Relaxed point defects in Hf4AuC2N (R-3m)

Each is one defect in a periodic cell, named by the atoms that it adds and removes. Nearby atoms may have rearranged, and its site needn't be the most stable one. Unless it was free, the lattice is the bulk crystal's, which may come from another functional.

One interstitial He atom (Au7C14HeHf28N7), relaxed in r2SCAN with the lattice free:
57
Lattice="-8.1688 -2.8298 -0.0001 14.7039 -2.8298 0.0001 24.5064 -4.7163 12.356" pbc="T T T"
He 11.454 -4.707 1.078
Hf 6.553 -3.764 2.231
Hf 9.8 -3.753 2.245
Hf 13.107 -3.751 2.245
Hf 4.92 -0.957 2.245
Hf 0.031 -3.772 2.264
Hf 16.341 -3.771 2.264
Hf 3.286 -3.748 2.264
C 1.652 -4.715 3.516
C 4.926 -4.71 3.509
C 8.186 -4.7 3.509
C 11.454 -4.707 3.508
C 14.714 -4.703 3.516
C 17.997 -4.703 3.516
C 6.547 -1.881 3.509
Hf 9.819 -5.65 4.817
Hf 13.089 -5.651 4.817
Hf 16.355 -5.65 4.825
Hf 19.625 -5.653 4.823
Hf 6.554 -5.647 4.823
Hf 8.184 -2.821 4.823
Hf 11.454 -2.819 4.817
N 11.454 -6.592 6.161
N 14.718 -6.596 6.165
N 17.994 -6.595 6.165
N 21.257 -6.593 6.17
N 9.821 -3.764 6.161
N 13.087 -3.764 6.161
N 16.355 -3.759 6.165
Hf 16.352 -7.538 7.497
Hf 19.628 -7.535 7.514
Hf 22.886 -7.533 7.514
Hf 11.454 -4.707 7.496
Hf 14.722 -4.703 7.497
Hf 17.992 -4.709 7.497
Hf 21.256 -4.713 7.514
C 21.256 -8.472 8.836
C 24.524 -8.475 8.805
C 13.084 -5.653 8.805
C 16.355 -5.65 8.798
C 19.63 -5.654 8.836
C 22.883 -5.655 8.836
C 26.163 -5.652 8.805
Hf 26.145 -9.42 10.075
Hf 14.727 -6.583 10.066
Hf 17.977 -6.594 10.066
Hf 24.533 -6.584 10.075
Hf 27.795 -6.606 10.075
Hf 31.066 -6.603 10.067
Hf 21.257 -6.593 10.159
Au 19.321 -7.679 12.262
Au 23.165 -7.727 12.262
Au 32.722 -7.58 12.345
Au 29.448 -7.49 12.345
Au 39.176 -7.541 12.345
Au 35.988 -7.204 12.262
Au 26.158 -7.537 12.351

One interstitial B atom (Au8BC16Hf32N8), relaxed in r2SCAN with the lattice free:
65
Lattice="0 -1.8772 12.365 6.5249 7.5261 -12.3624 0 15.0522 -24.7248" pbc="T T T"
Hf 4.893 19.74 -32.271
Hf 6.523 20.693 -29.577
C 4.888 19.746 -28.278
Hf 6.501 18.815 -27.029
Au 3.265 15.067 -24.742
Au 4.897 17.91 -24.749
Hf 1.636 14.112 -22.47
Hf 4.893 14.112 -22.47
Hf 3.265 16.936 -22.498
Hf 6.515 16.92 -22.482
C 0.006 13.157 -21.209
C 3.265 13.157 -21.225
C 6.523 13.157 -21.209
C 4.891 15.992 -21.211
Hf 1.632 12.217 -19.902
Hf 4.898 12.217 -19.902
Hf 3.265 15.044 -19.906
N 1.636 14.097 -18.56
N 4.893 14.097 -18.56
N 3.265 16.929 -18.563
Hf 3.265 13.151 -17.203
Hf 4.9 15.975 -17.226
C 1.63 12.221 -15.901
C 4.9 12.221 -15.901
C 3.265 15.025 -15.909
Hf 3.265 11.251 -14.622
Hf 1.624 14.096 -14.625
Hf 4.905 14.096 -14.625
B 3.265 9.38 -12.813
Au 0.072 13.113 -12.386
Au 6.457 13.113 -12.386
Au 1.454 10.434 -12.339
Au 5.075 10.434 -12.339
Hf 1.611 6.562 -10.123
Hf 4.919 6.562 -10.123
Hf 3.265 9.399 -10.111
C 3.265 5.636 -8.853
C 1.635 8.456 -8.87
C 4.895 8.456 -8.87
Hf 1.637 4.688 -7.546
Hf 0.004 7.517 -7.541
Hf 3.265 7.51 -7.549
N 1.631 6.579 -6.202
N 4.899 6.579 -6.202
N 0.005 9.398 -6.202
N 3.265 9.397 -6.198
Hf 0.007 5.64 -4.852
Hf 3.265 5.64 -4.864
Hf 1.637 8.466 -4.849
Hf 4.893 8.466 -4.849
C 1.641 4.694 -3.553
C 3.265 7.518 -3.58
C 0.004 7.516 -3.541
Hf 3.265 3.726 -2.32
Hf 0.028 3.763 -2.304
Hf 1.66 6.591 -2.269
Hf 4.869 6.591 -2.269
Au 1.632 2.858 -0.025
Au 3.265 5.412 0.018
Hf 0.015 1.868 2.243
C 1.639 0.939 3.514
Hf 0.001 -0.009 4.821
N 0 1.872 6.16
Hf 1.63 0.923 7.499
C 0 -0.01 8.822

One interstitial Cu atom (Au8C16CuHf32N8), relaxed in r2SCAN with the lattice free:
65
Lattice="0 -1.8893 12.417 6.5393 7.5525 -12.4183 0 15.105 -24.8367" pbc="T T T"
Hf 4.922 19.824 -32.393
N 3.281 18.884 -31.042
C 4.919 19.832 -28.373
Au 4.497 17.725 -24.946
Hf 4.911 14.166 -22.551
Hf 1.651 14.159 -22.545
Hf 3.247 16.981 -22.523
C 0.01 13.218 -21.261
C 3.28 13.216 -21.28
C 4.909 16.052 -21.289
Hf 1.636 12.272 -19.975
Hf 4.907 12.282 -19.953
Hf 3.278 15.104 -19.968
N 0.01 11.334 -18.623
N 3.278 11.332 -18.624
N 1.647 14.158 -18.624
N 4.916 14.17 -18.624
Hf 0.01 13.23 -17.275
Hf 3.276 13.222 -17.289
Hf 4.911 16.053 -17.292
C 1.64 12.28 -15.955
C 4.92 12.273 -15.982
C 3.283 15.109 -15.987
Hf 0.01 11.339 -14.716
Hf 3.293 11.335 -14.73
Hf 4.913 14.146 -14.716
Hf 1.667 14.185 -14.702
Au 2.062 10.172 -12.528
Au 4.951 10.44 -12.383
Au 3.312 13.163 -12.391
Cu 0.01 11.335 -12.012
Hf 1.648 6.614 -10.132
Hf 4.908 6.607 -10.127
Hf 0.01 9.424 -10.137
Hf 3.311 9.429 -10.105
C 0.01 5.681 -8.851
C 3.278 5.663 -8.862
C 1.649 8.499 -8.87
C 4.924 8.495 -8.853
Hf 0.01 7.559 -7.553
Hf 1.651 4.73 -7.535
Hf 3.28 7.551 -7.549
N 0.01 3.779 -6.203
N 1.642 6.617 -6.206
N 4.912 6.606 -6.205
Hf 0.01 5.668 -4.869
Hf 3.282 5.67 -4.871
Hf 1.648 8.5 -4.874
Hf 4.92 8.498 -4.867
C 1.639 4.72 -3.564
C 3.276 7.556 -3.569
C 0.01 7.562 -3.535
Hf 0.01 3.777 -2.286
Hf 3.265 3.782 -2.312
Hf 1.645 6.594 -2.297
Hf 4.892 6.633 -2.284
Au 0.01 0.475 -0.094
Au 1.607 2.888 0.035
Au 0.01 5.633 0.006
Au 3.246 5.611 0.027
Hf 0.01 1.923 2.341
C 1.635 0.942 3.565
Hf 0.01 -0.009 4.871
Hf 1.638 0.946 7.551
C 0.01 0.004 8.86

One interstitial H atom (Au8C16HHf32N8), relaxed in r2SCAN with the lattice free:
65
Lattice="0 -1.8768 12.3516 6.5293 7.5296 -12.3482 0 15.0592 -24.6964" pbc="T T T"
Hf 4.896 19.756 -32.239
C 4.896 19.763 -28.244
Au 4.915 17.894 -24.729
Hf 1.649 14.109 -22.45
Hf 4.897 14.119 -22.477
Hf 3.263 16.943 -22.474
C 0.001 13.177 -21.201
C 3.272 13.172 -21.2
C 4.898 16.005 -21.206
Hf 1.635 12.227 -19.891
Hf 4.897 12.235 -19.887
Hf 3.269 15.058 -19.889
N 1.635 14.118 -18.546
N 4.899 14.119 -18.547
N 3.264 16.945 -18.545
Hf 0.001 13.181 -17.215
Hf 3.267 13.18 -17.204
Hf 4.895 16.003 -17.203
C 1.634 12.234 -15.896
C 4.898 12.232 -15.886
C 3.274 15.067 -15.895
Hf 0.001 11.267 -14.656
Hf 3.262 11.298 -14.618
Hf 1.655 14.134 -14.648
Hf 4.899 14.118 -14.619
H 0.001 13.176 -13.964
Au 4.896 10.339 -12.38
Au 1.616 10.364 -12.381
Au 3.254 13.192 -12.382
Hf 1.634 6.589 -10.129
Hf 4.882 6.579 -10.102
Hf 0.001 9.413 -10.128
Hf 3.267 9.413 -10.126
C 3.258 5.643 -8.852
C 0.001 5.658 -8.853
C 1.633 8.476 -8.857
C 4.899 8.473 -8.851
Hf 1.634 4.706 -7.539
Hf 0.001 7.53 -7.547
Hf 3.262 7.528 -7.541
N 1.632 6.59 -6.199
N 4.896 6.588 -6.198
N 0.001 9.42 -6.203
N 3.267 9.416 -6.197
Hf 0.001 5.649 -4.852
Hf 3.264 5.651 -4.856
Hf 1.636 8.473 -4.855
Hf 4.898 8.481 -4.852
C 1.633 4.703 -3.538
C 0.001 7.519 -3.549
C 3.257 7.538 -3.547
Hf 0.001 3.762 -2.266
Hf 3.269 3.768 -2.269
Hf 1.631 6.588 -2.271
Hf 4.876 6.604 -2.3
Au 1.635 2.809 -0.032
Au 0.001 5.65 -0.024
Au 3.277 5.662 -0.033
Au 0.001 -0.006 0.216
Hf 0.001 1.903 2.249
C 1.632 0.943 3.498
Hf 0.001 -0.001 4.812
N 0.001 1.884 6.157
Hf 1.633 0.951 7.497
C 0.001 0.004 8.803

One interstitial F atom (Au8C16FHf32N8), relaxed in r2SCAN with the lattice free:
65
Lattice="0.0001 -1.8777 12.4001 6.5338 7.5361 -12.3962 -0.0002 15.0722 -24.7924" pbc="T T T"
Hf 4.926 19.765 -32.322
C 4.926 19.768 -28.335
Au 4.879 17.793 -24.805
Hf 1.663 14.146 -22.502
Hf 4.922 14.146 -22.502
Hf 3.292 16.939 -22.506
C 3.292 13.165 -21.272
C 0.029 13.174 -21.234
C 4.922 16.01 -21.226
Hf 1.668 12.231 -19.946
Hf 4.917 12.231 -19.946
Hf 3.292 15.057 -19.928
N 1.659 14.115 -18.591
N 4.926 14.115 -18.591
N 3.293 16.943 -18.588
Hf 0.022 13.178 -17.241
Hf 3.293 13.164 -17.245
Hf 4.927 15.999 -17.247
C 1.659 12.232 -15.931
C 4.926 12.232 -15.931
C 3.293 15.048 -15.933
Hf 0.005 11.294 -14.686
Hf 3.293 11.271 -14.651
Hf 1.655 14.105 -14.659
Hf 4.93 14.105 -14.659
F 3.293 9.411 -13.524
Au 0.082 7.611 -12.424
Au 6.503 7.611 -12.424
Au 3.293 13.137 -12.415
Au 1.284 10.582 -12.237
Au 5.301 10.582 -12.237
Hf 3.293 9.411 -10.208
Hf 1.638 6.566 -10.105
Hf 4.947 6.566 -10.105
Hf 0.013 9.405 -10.094
C 1.672 8.469 -8.876
C 4.913 8.469 -8.876
C 0.022 5.638 -8.838
C 3.293 5.64 -8.849
Hf 3.293 7.527 -7.551
Hf 1.659 4.693 -7.53
Hf 0.023 7.523 -7.528
N 1.655 6.585 -6.2
N 4.93 6.585 -6.2
N 0.032 9.409 -6.196
N 3.293 9.411 -6.207
Hf 3.293 5.646 -4.857
Hf 1.662 8.469 -4.852
Hf 4.923 8.469 -4.852
Hf 0.03 5.642 -4.845
C 3.293 7.524 -3.641
C 1.659 4.695 -3.542
C 0.022 7.52 -3.536
Hf 3.293 3.738 -2.297
Hf 0.046 3.758 -2.29
Hf 1.683 6.599 -2.259
Hf 4.902 6.599 -2.259
Au 1.706 2.721 -0.013
Au 3.293 5.227 0.169
Hf 0.039 1.869 2.303
C 1.663 0.937 3.567
Hf 0.028 -0.013 4.868
N 0.02 1.872 6.2
Hf 1.658 0.927 7.545
C 0.029 -0.016 8.861

One interstitial O atom (Au8C16Hf32N8O), relaxed in r2SCAN with the lattice free:
65
Lattice="0 -1.8773 12.4813 6.5254 7.53 -12.4782 -0.0001 15.0601 -24.9563" pbc="T T T"
Hf 4.898 19.759 -32.532
C 4.896 19.768 -28.535
Au 3.265 15.071 -24.943
Au 4.943 17.856 -24.921
Hf 3.265 16.927 -22.653
Hf 1.636 14.117 -22.643
Hf 4.893 14.117 -22.643
Hf 6.511 16.961 -22.64
C 0.02 13.17 -21.357
C 3.265 13.197 -21.356
C 6.509 13.17 -21.357
C 4.896 16.007 -21.371
Hf 1.638 12.241 -20.042
Hf 4.892 12.241 -20.042
Hf 3.265 15.067 -20.05
Hf 6.522 15.06 -20.05
N 0.002 11.296 -18.705
N 3.265 11.289 -18.698
N 1.636 14.12 -18.704
N 4.893 14.12 -18.704
Hf 0.009 13.184 -17.359
Hf 6.52 13.184 -17.359
Hf 4.895 15.999 -17.362
Hf 3.265 13.172 -17.348
C 3.265 15.046 -16.054
C 6.509 15.074 -16.053
C 1.635 12.236 -16.03
C 4.894 12.236 -16.03
Hf 0 11.298 -14.764
Hf 3.265 11.302 -14.751
Hf 1.634 14.119 -14.763
Hf 4.896 14.119 -14.763
Au 1.617 10.396 -12.45
Au 4.912 10.396 -12.45
Au 0.061 13.167 -12.452
Au 6.469 13.167 -12.452
O 3.265 7.533 -10.936
Hf 1.629 6.593 -10.148
Hf 4.901 6.593 -10.148
Hf 3.265 9.418 -10.137
C 3.265 5.641 -8.861
C 1.625 8.481 -8.855
C 4.905 8.481 -8.855
Hf 1.632 4.699 -7.576
Hf 3.265 7.528 -7.52
N 0.002 3.766 -6.227
N 3.265 3.774 -6.238
N 1.628 6.591 -6.226
N 4.901 6.591 -6.226
Hf 3.265 5.65 -4.895
Hf 1.625 8.492 -4.871
Hf 4.904 8.492 -4.871
C 1.634 4.708 -3.578
C 3.265 7.533 -3.565
Hf 3.265 3.726 -2.348
Hf 0.004 3.768 -2.286
Hf 1.597 6.612 -2.336
Hf 4.932 6.612 -2.336
Au 3.265 5.639 -0.53
Au 1.586 2.796 0.036
Hf 0.019 1.901 2.316
C 1.634 0.947 3.586
Hf 0.007 0 4.907
Hf 1.634 0.939 7.594
C 0.02 0.014 8.904

One interstitial Ni atom (Au8C16Hf32N8Ni), relaxed in r2SCAN with the lattice free:
65
Lattice="0 -2.0404 12.4334 6.5272 7.7006 -12.5039 0 15.4012 -25.0078" pbc="T T T"
Hf 4.894 20.167 -32.615
Hf 6.523 21.15 -29.946
C 4.885 20.223 -28.632
Hf 6.486 19.296 -27.392
Au 6.525 21.045 -25.085
Au 4.659 18.216 -25.05
Hf 1.658 14.292 -22.762
Hf 4.873 14.292 -22.762
Hf 3.266 17.148 -22.73
Hf 6.486 17.137 -22.71
C 1.646 16.211 -21.469
C 4.885 16.211 -21.469
C 0 13.393 -21.438
C 3.266 13.386 -21.433
Hf 3.266 15.28 -20.159
Hf 6.523 15.283 -20.156
Hf 1.632 12.462 -20.119
Hf 4.899 12.462 -20.119
N 1.633 14.363 -18.799
N 4.898 14.363 -18.799
N 3.266 17.196 -18.834
Hf 4.893 16.266 -17.486
Hf 3.266 13.44 -17.443
C 3.266 15.332 -16.157
C 1.622 12.514 -16.112
C 4.909 12.514 -16.112
Hf 3.266 11.598 -14.86
Hf 1.627 14.415 -14.866
Hf 4.905 14.415 -14.866
Au 3.266 13.334 -12.607
Au 3.266 7.708 -12.49
Au 0.882 10.514 -12.549
Ni 3.266 10.54 -12.53
Au 5.65 10.514 -12.549
Hf 1.627 6.617 -10.228
Hf 4.904 6.617 -10.228
Hf 3.266 9.433 -10.232
C 1.622 8.518 -8.981
C 4.91 8.518 -8.981
C 0.004 5.693 -8.934
C 3.266 5.701 -8.935
Hf 3.266 7.592 -7.65
Hf 1.638 4.766 -7.607
N 1.633 6.669 -6.295
N 4.898 6.669 -6.295
N 0 9.496 -6.33
N 3.266 9.496 -6.33
Hf 1.633 8.57 -4.974
Hf 4.899 8.57 -4.974
Hf 0.008 5.748 -4.938
Hf 3.266 5.752 -4.934
C 0 7.638 -3.656
C 3.266 7.646 -3.658
C 1.646 4.821 -3.624
Hf 0.046 3.895 -2.384
Hf 3.266 3.885 -2.361
Hf 1.657 6.739 -2.334
Hf 4.874 6.739 -2.334
Au 0.007 5.644 -0.077
Au 1.872 2.814 -0.042
Hf 0.046 1.736 2.298
Hf 0.009 -0.118 4.852
N 0.004 1.795 6.174
Hf 1.638 0.865 7.522
C 0.004 -0.062 8.848

One interstitial Co atom (Au8C16CoHf32N8, net moment 1.3 μB), relaxed in r2SCAN with the lattice free:
65
Lattice="0 -2.0481 12.4452 6.5298 7.7079 -12.5188 0 15.4157 -25.0377" pbc="T T T"
Hf 4.895 20.183 -32.653
Hf 6.524 21.169 -29.985
Hf 6.491 19.319 -27.429
Au 4.653 18.23 -25.081
Hf 1.66 14.302 -22.784
Hf 4.874 14.302 -22.784
Hf 3.267 17.158 -22.757
Hf 6.491 17.143 -22.735
C 0.001 13.402 -21.464
C 3.267 13.396 -21.452
C 1.648 16.22 -21.494
C 4.886 16.22 -21.494
Hf 3.267 15.291 -20.185
Hf 6.524 15.294 -20.179
Hf 1.633 12.473 -20.14
Hf 4.901 12.473 -20.14
N 3.267 17.207 -18.859
N 6.528 17.207 -18.859
N 1.633 14.374 -18.821
N 4.902 14.374 -18.821
Hf 3.267 13.454 -17.468
Hf 4.895 16.279 -17.511
C 3.267 15.342 -16.183
C 1.62 12.527 -16.136
C 4.914 12.527 -16.136
Hf 3.267 11.611 -14.898
Hf 1.627 14.429 -14.889
Hf 4.908 14.429 -14.889
Au 0.876 10.524 -12.563
Co 3.267 10.524 -12.563
Au 5.658 10.524 -12.563
Au 0.001 13.353 -12.6
Au 3.267 13.355 -12.631
Au 3.267 7.693 -12.496
Hf 1.627 6.618 -10.237
Hf 4.908 6.618 -10.237
Hf 3.267 9.436 -10.227
C 1.62 8.519 -8.99
C 4.914 8.519 -8.99
C 0.004 5.694 -8.945
C 3.267 5.705 -8.943
Hf 3.267 7.592 -7.657
Hf 1.639 4.768 -7.615
N 1.633 6.673 -6.305
N 4.902 6.673 -6.305
N 3.267 9.499 -6.34
Hf 1.633 8.574 -4.986
Hf 4.901 8.574 -4.986
Hf 0.011 5.753 -4.947
Hf 3.267 5.756 -4.941
C 0.001 7.645 -3.662
C 3.267 7.651 -3.674
C 1.649 4.827 -3.632
C 4.886 4.827 -3.632
Hf 0.044 3.904 -2.391
Hf 3.267 3.889 -2.368
Hf 1.66 6.745 -2.342
Hf 4.874 6.745 -2.342
Au 0.004 5.645 -0.081
Au 1.882 2.814 -0.044
Hf 0.044 1.727 2.303
Hf 0.01 -0.122 4.859
N 0.006 1.791 6.178
Hf 1.639 0.863 7.527
C 0.004 -0.063 8.856

One interstitial Ag atom (AgAu8C16Hf32N8), relaxed in r2SCAN with the lattice free:
65
Lattice="-0.1811 -1.7365 12.4748 6.7178 7.3826 -12.5028 0.3513 14.7755 -24.8123" pbc="T T T"
C 6.93 20.397 -33.788
Hf 5.302 19.441 -32.471
C 5.366 19.371 -28.467
Au 5.339 17.63 -24.935
Hf 1.84 13.972 -22.56
Hf 3.473 16.796 -22.587
Hf 6.752 16.806 -22.564
Hf 5.104 13.994 -22.544
C 6.744 12.987 -21.355
C 3.49 13.01 -21.313
C 5.124 15.842 -21.315
Hf 5.153 12.035 -20.033
Hf 1.86 12.059 -19.969
Hf 3.488 14.888 -19.987
Hf 6.777 14.868 -20.005
N 5.149 13.908 -18.673
N 6.788 16.732 -18.668
N 1.887 13.913 -18.638
Hf 0.278 12.94 -17.309
Hf 3.554 12.939 -17.31
Hf 5.187 15.756 -17.319
C 1.926 11.984 -15.993
C 5.2 11.997 -16.045
C 3.551 14.803 -15.991
Hf 0.299 11.026 -14.719
Hf 3.589 11.036 -14.721
Hf 1.923 13.837 -14.742
Hf 5.202 13.849 -14.719
Ag 4.245 8.798 -12.486
Au 5.496 11.049 -12.475
Au 0.332 7.77 -12.395
Au 1.754 10.279 -12.353
Au 0.199 12.978 -12.449
Au 3.341 13.016 -12.374
Hf 4.916 6.568 -10.247
Hf 6.523 9.373 -10.22
Hf 1.61 6.537 -10.109
Hf 3.245 9.416 -10.04
C 3.305 5.608 -8.922
C 4.928 8.434 -8.902
C 1.668 8.429 -8.842
Hf 6.587 7.481 -7.661
Hf 1.689 4.643 -7.613
Hf 3.334 7.463 -7.583
N 4.988 6.524 -6.29
N 6.616 9.348 -6.272
N 1.708 6.52 -6.221
N 3.337 9.345 -6.204
Hf 0.098 5.579 -4.852
Hf 3.352 5.57 -4.934
Hf 4.99 8.405 -4.91
Hf 1.738 8.387 -4.833
C 1.761 4.618 -3.613
C 3.396 7.434 -3.591
C 0.11 7.432 -3.516
Hf 5.08 6.454 -2.453
Hf 3.402 3.61 -2.425
Hf 0.177 3.686 -2.354
Hf 1.8 6.495 -2.272
Au 1.45 2.444 -0.071
Au 2.823 4.807 -0.015
C 1.496 1.054 3.525
N 3.175 1.96 6.179
Hf 1.547 1.001 7.512
C -0.061 0.058 8.851

One interstitial Zn atom (Au8C16Hf32N8Zn), relaxed in r2SCAN with the lattice free:
65
Lattice="0 -1.8949 12.4553 6.5382 7.5553 -12.4597 0.0001 15.1106 -24.9194" pbc="T T T"
Hf 4.914 19.825 -32.495
C 4.908 19.838 -28.482
Au 4.467 17.721 -25.027
Hf 1.649 14.159 -22.587
Hf 4.905 14.166 -22.623
Hf 3.24 16.978 -22.59
C 4.9 16.048 -21.353
C 0.003 13.217 -21.32
C 3.273 13.215 -21.343
Hf 1.629 12.27 -20.035
Hf 4.901 12.285 -20.016
Hf 3.275 15.102 -20.031
N 0.003 11.337 -18.69
N 3.272 11.333 -18.684
N 1.641 14.158 -18.684
N 4.908 14.168 -18.688
Hf 4.898 16.049 -17.364
Hf 0.003 13.238 -17.344
Hf 3.269 13.223 -17.349
C 1.636 12.283 -16.023
C 4.912 12.273 -16.04
C 3.276 15.109 -16.047
Hf 0.003 11.344 -14.841
Hf 3.288 11.337 -14.786
Hf 4.907 14.146 -14.775
Hf 1.661 14.185 -14.758
Au 2.077 10.166 -12.568
Au 4.955 10.44 -12.432
Au 3.307 13.152 -12.429
Zn 0.003 11.308 -12.104
Hf 1.638 6.61 -10.164
Hf 4.895 6.604 -10.128
Hf 0.003 9.412 -10.142
Hf 3.304 9.423 -10.13
C 0.003 5.676 -8.874
C 3.27 5.66 -8.883
C 1.644 8.493 -8.893
C 4.916 8.491 -8.877
Hf 1.642 4.73 -7.556
Hf 3.269 7.547 -7.572
Hf 0.003 7.553 -7.58
N 0.003 3.774 -6.221
N 3.271 3.778 -6.224
N 1.635 6.613 -6.229
N 4.903 6.603 -6.225
Hf 0.003 5.66 -4.89
Hf 3.275 5.668 -4.889
Hf 1.646 8.493 -4.905
Hf 4.914 8.495 -4.885
C 1.632 4.718 -3.581
C 0.003 7.554 -3.563
C 3.267 7.554 -3.587
Hf 0.003 3.776 -2.298
Hf 3.256 3.782 -2.326
Hf 1.637 6.591 -2.316
Hf 4.882 6.63 -2.298
Au 0.003 0.464 -0.089
Au 1.589 2.885 0.028
Au 0.003 5.645 0.005
Au 3.236 5.597 0.031
Hf 0.003 1.916 2.358
C 1.628 0.936 3.583
Hf 0.003 -0.013 4.895
Hf 1.63 0.94 7.574
C 0.003 -0.001 8.886
